Relaxed point defects in TaCo3 (R-3m)

Each is one defect in a periodic cell, named by the atoms that it adds and removes. Nearby atoms may have rearranged, and its site needn't be the most stable one. Unless it was free, the lattice is the bulk crystal's, which may come from another functional.

One interstitial H atom (Co36HTa12, net moment 21.9 μB), relaxed in r2SCAN with the lattice free:
49
Lattice="0 -5.9277 12.4847 5.1335 2.9638 12.4847 0 0 18.7271" pbc="T T T"
Co 1.287 -0.721 6.247
Co 0.001 -1.385 8.309
Co 1.218 -0.679 10.425
Ta 0.01 -5.9 12.481
Co 1.286 -3.682 12.493
Co 0.005 -1.456 12.49
Ta 2.569 -1.467 12.481
Co 0.003 -4.349 14.551
Co 1.223 -2.237 14.551
Co 2.569 0.076 14.567
Ta 0.007 -5.902 16.579
Ta 2.569 -1.464 16.579
Co 1.219 -3.643 16.666
Co 0.002 -1.537 16.667
Co 3.786 0.803 16.667
Co 0 -4.42 18.732
Ta 2.569 -4.423 18.726
Co 1.282 -2.199 18.732
Co 3.856 -2.199 18.732
Co 2.569 0.024 18.735
Ta 5.128 0.028 18.723
Co 1.215 -5.204 20.789
Co 2.569 -2.859 20.789
Co 1.35 -0.754 20.793
Co 3.788 -0.754 20.793
Ta 0.012 -2.946 20.892
Ta 2.569 -4.423 22.798
Ta 5.131 0.026 22.821
Co 0.002 -4.5 22.909
Co 1.353 -2.161 22.909
Co 3.785 -2.161 22.909
Co 2.569 -0.054 22.908
Co 1.27 -5.172 24.962
Co 2.569 -2.923 24.962
Co 3.851 -0.721 24.974
H 2.569 -4.423 25.907
Co 3.923 0.723 27.031
Co 1.331 -3.708 27.051
Co 3.807 -3.708 27.051
Ta 2.569 -1.447 27.135
Co 1.352 -5.125 29.151
Co 2.569 -3.018 29.151
Co 3.92 -0.679 29.152
Co 3.852 -3.682 31.22
Co 3.868 0.755 31.204
Co 3.915 -2.237 33.278
Ta 2.569 -4.423 33.387
Co 3.919 -3.643 35.393
Ta 5.126 -2.946 39.619
